Relaxed structures: amorphous B69Si31 oxide

A learned potential made each cell by melting and quenching, and DFT then relaxed it at 0 K.

A cell of the glass, with its volume free (B26O63Si12), relaxed in r2SCAN+rVV10:
101
Lattice="11.0133 0 0 0 11.0133 0 0 0 11.0133" pbc="T T T"
B 8.228 7.939 0.095
O 9.834 2.758 0.43
O 4.074 6.209 0.354
O 0.879 6.933 0.395
B 0.459 5.634 0.485
O 7.564 6.844 0.586
O 7.199 2.992 0.82
O 9.265 8.485 0.84
B 6.618 4.211 0.887
Si 2.246 1.5 0.967
O 3.876 1.461 1.046
O 8.296 0.708 1.206
O 1.737 3.018 1.159
B 1.687 7.661 1.235
O 5.942 0.428 1.3
Si 8.557 2.299 1.326
O 1.555 9.012 1.349
B 4.589 0.341 1.395
B 7.187 10.933 1.429
B 3.591 6.134 1.629
O 0.515 4.961 1.679
B 7.488 6.29 1.846
O 7.445 9.639 1.78
O 3.946 10.211 1.832
B 0.797 3.644 1.941
O 6.971 5.042 1.939
B 8.805 9.239 1.865
O 2.664 7.065 1.988
O 1.675 0.497 2.108
Si 2.369 10.058 2.293
O 3.986 5.213 2.555
O 8.889 2.695 2.855
O 0.235 3.02 3.002
O 7.932 6.936 2.969
O 9.513 9.588 2.97
B 10.003 3.05 3.565
O 2.297 9.621 3.838
Si 3.388 4.942 4.045
B 8.703 9.893 4.049
O 1.848 5.421 4.181
O 3.525 3.356 4.288
O 8.63 0.164 4.52
O 4.222 1.149 4.474
Si 7.494 7.402 4.456
O 5.891 7.209 4.589
O 7.95 8.934 4.633
O 9.805 3.459 4.835
B 4.946 0.041 4.852
O 6.301 0.036 4.885
B 4.302 2.442 4.92
B 2.945 9.601 5.026
B 7.496 0.676 5.089
O 4.155 5.748 5.221
O 1.078 7.409 5.226
O 4.273 9.921 5.175
B 1.351 6.083 5.275
B 5.084 6.686 5.56
O 8.158 6.568 5.684
O 7.582 1.795 5.856
O 5.101 2.802 5.971
B 10.252 3.398 6.104
B 1.2 8.36 6.215
O 2.275 9.211 6.154
O 1.181 5.371 6.438
O 0.34 2.668 6.474
Si 6.4 2.359 6.832
O 5.18 7.082 6.864
O 9.549 4.086 7.047
B 8.171 6.978 7.003
O 0.279 8.46 7.21
O 8.233 8.302 7.314
B 2.05 5.2 7.48
O 6.945 3.677 7.563
O 5.999 1.15 7.841
Si 1.094 2.695 7.913
O 2.848 6.236 7.853
O 1.991 1.357 8.002
Si 8.301 4.446 7.983
O 8.115 6.049 7.997
O 2.071 3.99 8.108
Si 4.261 6.928 8.205
B 6.485 10.934 8.19
B 0.205 9.31 8.299
O 5.685 9.835 8.347
O 7.822 10.695 8.363
Si 8.461 9.209 8.631
O 3.89 8.392 8.79
B 4.399 9.652 8.764
O 1.281 9.961 8.782
O 10.023 9.478 8.909
Si 2.17 0.224 9.148
O 0.011 2.715 9.116
O 3.702 10.733 9.216
O 5.092 6.034 9.259
O 8.701 3.993 9.482
O 7.836 8.456 9.92
Si 10.14 3.62 10.105
O 10.921 5.021 10.406
B 4.986 5.602 10.545
O 1.787 0.915 10.55
O 5.749 4.545 10.924

A cell of the glass, with its volume free (B26O63Si12), relaxed in r2SCAN+rVV10:
101
Lattice="11.3371 0 0 0 11.3371 0 0 0 11.3371" pbc="T T T"
O 5.035 4.787 0.221
O 6.255 7.03 0.19
O 3.162 3.009 0.375
O 0.406 10.369 0.468
B 2.765 6.62 0.604
O 7.207 0.272 0.718
O 5.696 2.333 0.784
B 8.514 0.661 0.931
O 8.711 4.023 0.9
Si 4.569 3.479 1.014
O 1.177 1.477 1.128
B 6.625 6.847 1.5
Si 6.02 0.959 1.577
O 2.539 6.006 1.633
O 4.692 0.049 1.712
Si 0.904 11.31 1.679
O 7.437 5.818 1.861
B 8.358 4.834 1.954
O 9.768 8.077 1.961
O 8.986 0.587 2.196
O 2.243 10.683 2.304
O 6.066 7.665 2.444
O 4.477 3.707 2.613
B 10.109 1.008 2.846
O 11.175 0.153 2.87
Si 3.582 11.329 2.907
O 0.226 4.404 2.97
O 6.49 1.333 3.104
O 8.951 4.6 3.158
B 9.634 7.914 3.164
O 3.346 1.482 3.497
O 10.128 2.191 3.504
Si 10.249 3.779 3.682
B 1.322 4.774 3.718
Si 3.651 3.043 3.842
B 6.172 7.596 3.811
O 2.278 3.844 3.971
O 4.072 10.33 4.067
O 6.447 10.47 4.052
B 6.589 0.503 4.183
B 5.288 9.755 4.242
O 1.312 5.973 4.406
O 7.054 6.758 4.422
O 9.47 7.751 4.451
O 5.398 8.432 4.556
O 4.466 3.118 5.237
O 10.416 4.082 5.279
O 6.78 1.022 5.424
Si 8.287 7.067 5.398
B 10.131 5.232 5.962
O 8.839 5.69 6.011
Si 1.308 6.172 6.012
O 11.112 5.991 6.538
O 1.819 7.628 6.453
O 2.308 5.056 6.634
O 7.991 8.145 6.58
O 4.874 11.022 6.699
Si 4.645 3.299 6.838
Si 6.122 0.714 6.875
O 3.138 9.49 6.885
O 5.27 4.741 7.165
O 6.131 6.89 7.213
B 2.633 8.305 7.303
O 5.614 2.144 7.435
B 2.156 3.989 7.467
B 7.034 7.866 7.538
B 3.864 10.491 7.457
O 3.204 3.123 7.601
O 7.164 11.28 7.825
B 5.58 5.84 7.893
O 0.996 3.859 8.174
O 3.024 7.835 8.548
B 8.179 0.003 8.718
O 7.056 8.507 8.73
O 3.621 11.016 8.696
O 8.808 1.198 8.918
O 5.347 5.917 9.238
O 1.3 6.429 9.382
B 8.184 8.939 9.394
O 8.591 10.239 9.421
B 0.871 3.554 9.5
B 2.411 7.174 9.55
O 1.629 10.143 9.705
B 2.705 11 9.709
O 1.254 2.343 9.966
O 8.972 3.203 10.036
O 8.906 7.981 10.041
B 9.032 1.845 10.095
B 0.308 5.828 10.139
O 11.164 8.783 10.183
B 10.224 7.821 10.345
O 0.363 4.484 10.362
O 7.448 4.915 10.384
O 10.596 6.522 10.632
B 0.621 9.8 10.592
O 2.917 0.545 10.731
Si 6.051 5.669 10.659
O 2.995 7.272 10.827
B 8.383 4.077 10.908
Si 2.138 1.871 11.231
O 9.278 1.181 11.272

A cell of the glass, with its volume free (B26O63Si12), relaxed in r2SCAN+rVV10:
101
Lattice="11.1431 0 0 0 11.1431 0 0 0 11.1431" pbc="T T T"
O 3.018 2.328 0.299
O 4.646 4.031 0.319
O 6.338 6.838 0.346
B 5.974 3.871 0.521
O 9.105 3.352 0.596
B 3.398 3.6 0.659
O 2.026 8.107 0.703
O 0.305 3.532 0.798
Si 6.725 0.03 0.898
O 4.083 7.004 0.954
B 10.265 2.972 1.209
O 2.496 4.459 1.224
B 5.389 7.169 1.25
O 6.378 9.65 1.333
O 8.2 0.412 1.417
O 5.582 1.011 1.535
B 2.902 7.437 1.5
B 1.189 4.212 1.578
O 6.454 3.927 1.795
O 10.198 2.001 2.173
O 5.776 7.695 2.463
B 6.334 8.927 2.506
Si 8.817 1.251 2.638
B 4.86 1.045 2.701
B 7.356 3.634 2.759
O 0.784 4.731 2.785
O 2.553 7.292 2.794
O 4.035 2.119 2.939
O 7.715 2.349 3.086
O 7.893 4.661 3.479
O 4.901 0.038 3.623
O 6.748 9.412 3.721
O 9.066 0.201 3.838
B 1.706 4.482 3.779
B 3.09 2.228 3.936
O 2.18 3.219 3.851
Si 2.579 6.979 4.351
O 2.139 5.44 4.634
Si 5.834 10.381 4.662
B 8.308 4.634 4.781
O 4.079 7.18 4.906
O 3 1.351 4.973
O 9.337 5.468 5.104
O 1.556 7.924 5.174
Si 8.493 0.074 5.347
O 6.881 0.268 5.378
O 7.696 3.776 5.658
O 4.949 9.537 5.717
O 10.533 7.311 5.881
B 9.494 6.447 6.042
O 0.606 1.07 6.099
Si 4.741 7.978 6.143
O 8.763 9.793 6.114
O 9.395 1.149 6.178
B 0.68 7.576 6.177
Si 2.131 1.507 6.334
O 6.196 7.369 6.454
B 10.594 0.611 6.604
B 6.838 3.785 6.719
O 2.136 3.066 6.776
O 6.162 2.652 7.067
O 8.618 6.598 7.069
B 9.423 9.809 7.322
O 6.538 4.929 7.389
O 3.774 7.768 7.429
O 10.538 10.633 7.436
O 2.796 0.563 7.454
Si 7.059 6.462 7.461
O 1.107 7.51 7.474
B 6.243 1.473 7.725
O 5.154 0.652 7.759
O 2.56 5.39 7.91
Si 1.824 3.963 8.083
Si 2.516 7.001 8.106
B 3.89 0.788 8.241
O 7.433 1.125 8.328
O 0.2 4.199 8.271
O 8.929 9.119 8.383
B 10.374 3.349 8.737
O 10.676 2.017 8.808
O 6.854 6.934 8.975
O 9.132 3.785 9.13
O 2.4 3.18 9.364
O 3.715 1.161 9.542
B 7.743 0.634 9.555
B 10.339 0.912 9.558
O 2.519 7.295 9.688
B 9.311 8.908 9.694
O 9.074 0.527 9.902
O 0.284 0.228 10.02
O 1.721 9.522 10.008
B 0.46 10.019 10.049
B 3.005 2.179 10.085
O 10.561 9.14 10.148
O 6.769 0.229 10.433
Si 7.525 7.004 10.436
Si 8.411 4.176 10.524
B 2.093 8.296 10.497
O 6.834 3.762 10.579
O 8.395 8.36 10.555
O 8.548 5.769 10.701
